Relaxed surfaces of CaLiAlF6 (P-31c)

Miller indices refer to the conventional cell with roughly a = 5.0 Å, c = 9.6 Å. A slab's termination, or an adsorbate's site, needn't be the most stable one. Unless it was free, the lattice is the bulk crystal's, which may come from another functional.

A (10-10) slab (6 Al, 6 Ca, 36 F and 6 Li atoms), relaxed in r2SCAN:
54
Lattice="4.9868 0 0 0 9.6519 0 0 0 29.4156" pbc="T T F"
Li 2.493 2.413 7.726
F 4.07 1.455 7.75
F 0.917 3.371 7.75
F 1.446 1.289 8.936
Al 0 2.413 8.909
F 3.54 3.537 8.936
F 4.259 1.421 10.297
F 0.728 3.404 10.297
Ca 2.465 0.063 10.474
Ca 2.522 4.763 10.474
F 4.22 6.209 10.504
F 0.767 8.269 10.504
Li 0 2.413 11.826
F 1.477 6.192 11.841
Al 0 7.239 11.752
F 3.51 8.286 11.841
F 1.687 1.385 12.07
F 3.3 3.441 12.07
F 4.2 6.218 13.058
F 0.787 8.26 13.058
F 3.973 1.383 13.233
F 1.014 3.443 13.233
Li 2.493 7.239 13.216
Al 2.493 2.413 13.326
F 1.806 1.381 14.631
F 3.181 3.445 14.631
Ca 0 0 14.708
Ca 0 4.826 14.708
F 1.806 6.207 14.785
F 3.181 8.271 14.785
Al 2.493 7.239 16.09
Li 2.493 2.413 16.199
F 3.973 6.209 16.182
F 1.014 8.269 16.182
F 4.2 1.392 16.358
F 0.787 3.434 16.358
F 1.687 6.211 17.345
F 3.3 8.267 17.345
F 1.477 1.366 17.574
F 3.51 3.46 17.574
Li 0 7.239 17.59
Al 0 2.413 17.663
F 4.22 1.383 18.911
F 0.767 3.443 18.911
Ca 2.465 4.889 18.942
Ca 2.522 9.589 18.942
F 4.259 6.247 19.119
F 0.728 8.23 19.119
F 1.446 6.115 20.48
Al 0 7.239 20.506
F 3.54 8.363 20.48
F 4.07 6.281 21.665
Li 2.493 7.239 21.689
F 0.917 8.197 21.665

A (10-12) slab (8 Al, 8 Ca, 48 F and 8 Li atoms), relaxed in r2SCAN:
72
Lattice="4.9868 0 0 0 12.9524 0 0 0 27.0314" pbc="T T F"
F 3.949 3.627 7.533
F 1.531 9.876 7.653
F 3.259 6.023 7.825
F 0.669 12.798 7.802
Li 0.134 11.09 8.148
F 1.771 2.88 8.332
Al 2.656 4.446 8.325
F 3.923 9.123 8.409
Ca 2.473 0.639 8.606
F 1.067 5.186 8.613
Ca 4.97 7.221 8.734
F 3.276 11.487 8.815
Li 0.081 3.357 9.049
Al 2.466 9.887 9.134
F 1.808 8.214 9.567
F 4.268 1.686 9.673
F 3.324 4.416 9.926
F 1.046 10.728 9.912
F 1.533 0.773 10.65
F 4.224 7.111 10.835
F 3.236 9.806 10.803
F 0.744 3.21 10.977
Al 0.044 1.566 11.294
Li 2.51 8.032 11.376
F 4.255 12.906 11.584
F 1.493 6.294 11.759
Ca 4.981 10.757 11.886
Ca 2.474 4.257 12.04
F 3.575 2.279 12.106
F 0.817 8.648 12.215
Li 2.542 0.571 12.366
Al 0.013 7.05 12.475
F 4.283 5.416 12.785
F 0.885 1.529 12.906
F 1.808 11.746 12.881
F 3.513 7.876 13.09
F 3.967 10.821 13.941
F 1.608 4.216 14.125
F 3.197 0.329 14.246
F 0.685 6.952 14.15
Al 2.48 11.647 14.556
Li 4.938 5.174 14.665
F 1.676 10.049 14.816
F 3.905 3.466 14.925
Ca 0.019 1.488 14.992
Ca 2.499 7.94 15.145
F 1.001 12.404 15.273
F 3.225 5.791 15.448
Al 2.45 4.179 15.737
Li 4.97 10.665 15.655
F 1.749 2.535 16.054
F 4.245 8.891 16.228
F 3.256 11.586 16.196
F 0.96 4.972 16.382
F 4.156 1.329 17.105
F 1.447 7.97 17.119
F 3.213 4.059 17.359
F 0.685 10.483 17.465
Al 0.027 8.811 17.897
Li 2.413 2.388 17.983
F 4.204 7.21 18.216
Ca 2.51 11.477 18.297
F 1.427 0.559 18.419
Ca 0.02 5.106 18.425
F 3.557 9.574 18.622
Al 4.824 1.299 18.706
F 0.723 2.865 18.699
Li 2.359 7.607 18.883
F 1.825 5.9 19.23
F 4.221 12.675 19.207
F 0.963 8.821 19.378
F 3.531 2.118 19.498

A (10-11) slab (6 Al, 6 Ca, 36 F and 6 Li atoms), relaxed in r2SCAN with the first 21 atoms held:
54
Lattice="4.9868 0 0 2.4934 10.574 0 0 0 27.4488" pbc="T T F"
F 5.678 10.239 11.452
Li 2.493 3.668 11.801
Ca 4.987 0.877 12.129
F 5.782 4.682 12.055
F 6.685 7.647 12.204
Li 4.987 8.661 12.458
F 1.802 2.09 12.806
F 3.288 9.526 13.044
F 3.98 7.158 13.297
F 3.185 3.969 13.647
Al 2.493 8.073 13.772
F 3.98 1.528 14.063
Ca 4.987 5.282 14.1
F 5.994 9.037 14.138
Al 2.493 2.492 14.429
F 1.802 6.596 14.553
F 1.007 3.407 14.903
F 1.699 1.039 15.156
F 3.185 8.475 15.394
Li 4.987 1.904 15.743
F 3.288 2.918 15.997
F 0.773 1.628 7.615
F 4.125 9.384 8.342
Li 0.245 0.074 8.445
Ca 2.553 2.445 8.443
F 4.159 3.946 8.883
F 3.444 0.569 9.045
F 6.453 8.791 9.395
F 5.722 5.77 9.734
Al 5.008 9.761 9.811
F 1.461 3.334 10.111
F 1.131 0.337 10.206
Ca 2.493 7.05 10.235
Al 4.968 4.317 10.446
F 4.266 8.354 10.682
F 3.504 5.21 11.009
F 4.173 2.815 11.159
F 4.089 5.761 16.103
Ca 5.015 9.717 16.114
Li 2.436 7.072 16.529
F 4.285 0.395 16.815
F 5.706 7.699 17.003
F 0.721 2.289 17.52
F 1.411 5.457 17.506
Al 4.816 6.259 17.608
Ca 2.516 3.526 18.004
F 4.009 10.406 17.974
F 3.53 7.289 18.077
Al 5.049 0.818 18.451
F 4.232 4.925 18.588
F 3.606 1.858 18.89
F 6.671 10.084 19.233
Li 2.559 0.333 19.534
F 1.025 1.335 19.844

A (2-1-14) slab (12 Al, 12 Ca, 72 F and 12 Li atoms), relaxed in r2SCAN:
108
Lattice="8.6374 0 0 0 13.8792 0 0 0 26.131" pbc="T T F"
F 4.275 4.872 7.662
F 4.362 11.811 7.662
F 3.108 6.927 8.409
F 5.53 13.867 8.409
F 2.298 0.056 8.734
Li 5.85 5.176 8.72
F 6.339 6.995 8.734
Li 2.787 12.115 8.72
Al 3.099 5.232 8.882
Al 5.538 12.172 8.882
Ca 3.988 1.504 8.991
F 2.79 3.454 9.036
Ca 4.649 8.444 8.991
F 5.847 10.393 9.036
F 8.514 2.602 9.204
F 5.825 2.919 9.202
F 0.123 9.542 9.204
F 2.812 9.858 9.202
F 1.468 5.419 9.527
F 7.169 12.358 9.527
F 7.265 4.826 9.923
F 1.373 11.765 9.923
F 4.243 5.373 10.184
Ca 8.336 6.864 10.209
F 4.394 12.312 10.184
Ca 0.301 13.804 10.209
Al 7.217 3.052 10.331
Li 1.336 3.254 10.274
Al 1.42 9.991 10.331
Li 7.302 10.194 10.274
F 7.149 1.3 10.799
F 1.488 8.24 10.799
F 1.768 1.471 10.95
F 6.87 8.41 10.95
F 4.26 1.295 11.16
F 4.377 8.234 11.16
F 8.567 3.415 11.529
F 0.071 10.354 11.529
F 6.082 3.353 11.752
F 2.555 10.293 11.752
F 2.956 3.331 12.018
F 5.682 10.27 12.018
Li 5.808 1.361 12.206
Li 2.83 8.301 12.206
Al 2.924 1.575 12.361
Ca 4.511 4.886 12.398
Al 5.713 8.515 12.361
Ca 4.127 11.826 12.398
F 0.114 6.366 12.497
F 5.854 6.705 12.526
F 8.524 13.306 12.497
F 2.784 13.644 12.526
F 2.745 6.342 12.61
F 5.892 13.282 12.61
F 1.573 1.707 13.521
F 7.064 8.647 13.521
F 7.102 1.344 13.605
F 4.205 1.683 13.634
F 1.535 8.284 13.605
F 4.432 8.622 13.634
Ca 8.445 3.163 13.733
Ca 0.192 10.102 13.733
Al 1.394 6.474 13.77
Al 7.243 13.413 13.77
Li 7.148 6.688 13.925
Li 1.489 13.627 13.925
F 1.363 4.718 14.113
F 7.274 11.658 14.113
F 6.874 4.696 14.379
F 1.763 11.635 14.379
F 4.389 4.634 14.602
F 4.248 11.574 14.602
F 0.058 6.754 14.971
F 8.579 13.694 14.971
F 2.551 6.578 15.181
F 6.086 13.518 15.181
F 5.807 6.749 15.332
F 2.831 13.688 15.332
Al 5.739 4.997 15.8
Al 2.898 11.937 15.8
Ca 4.62 1.185 15.922
F 0.075 2.677 15.947
Li 2.983 4.795 15.857
Ca 4.018 8.125 15.922
F 8.562 9.616 15.947
Li 5.654 11.735 15.857
F 5.691 3.224 16.208
F 2.946 10.163 16.208
F 2.85 2.631 16.604
F 5.787 9.57 16.604
F 7.131 5.13 16.929
F 4.442 5.447 16.927
F 1.507 12.07 16.929
F 4.195 12.386 16.927
F 1.528 4.595 17.095
Ca 0.33 6.545 17.14
F 7.109 11.535 17.095
Ca 8.307 13.484 17.14
Al 1.219 2.817 17.249
Al 7.418 9.756 17.249
F 6.617 1.054 17.397
Li 7.106 2.873 17.411
F 2.02 7.993 17.397
Li 1.531 9.813 17.411
F 1.211 1.122 17.722
F 7.426 8.061 17.722
F 0.043 3.177 18.469
F 8.594 10.117 18.469
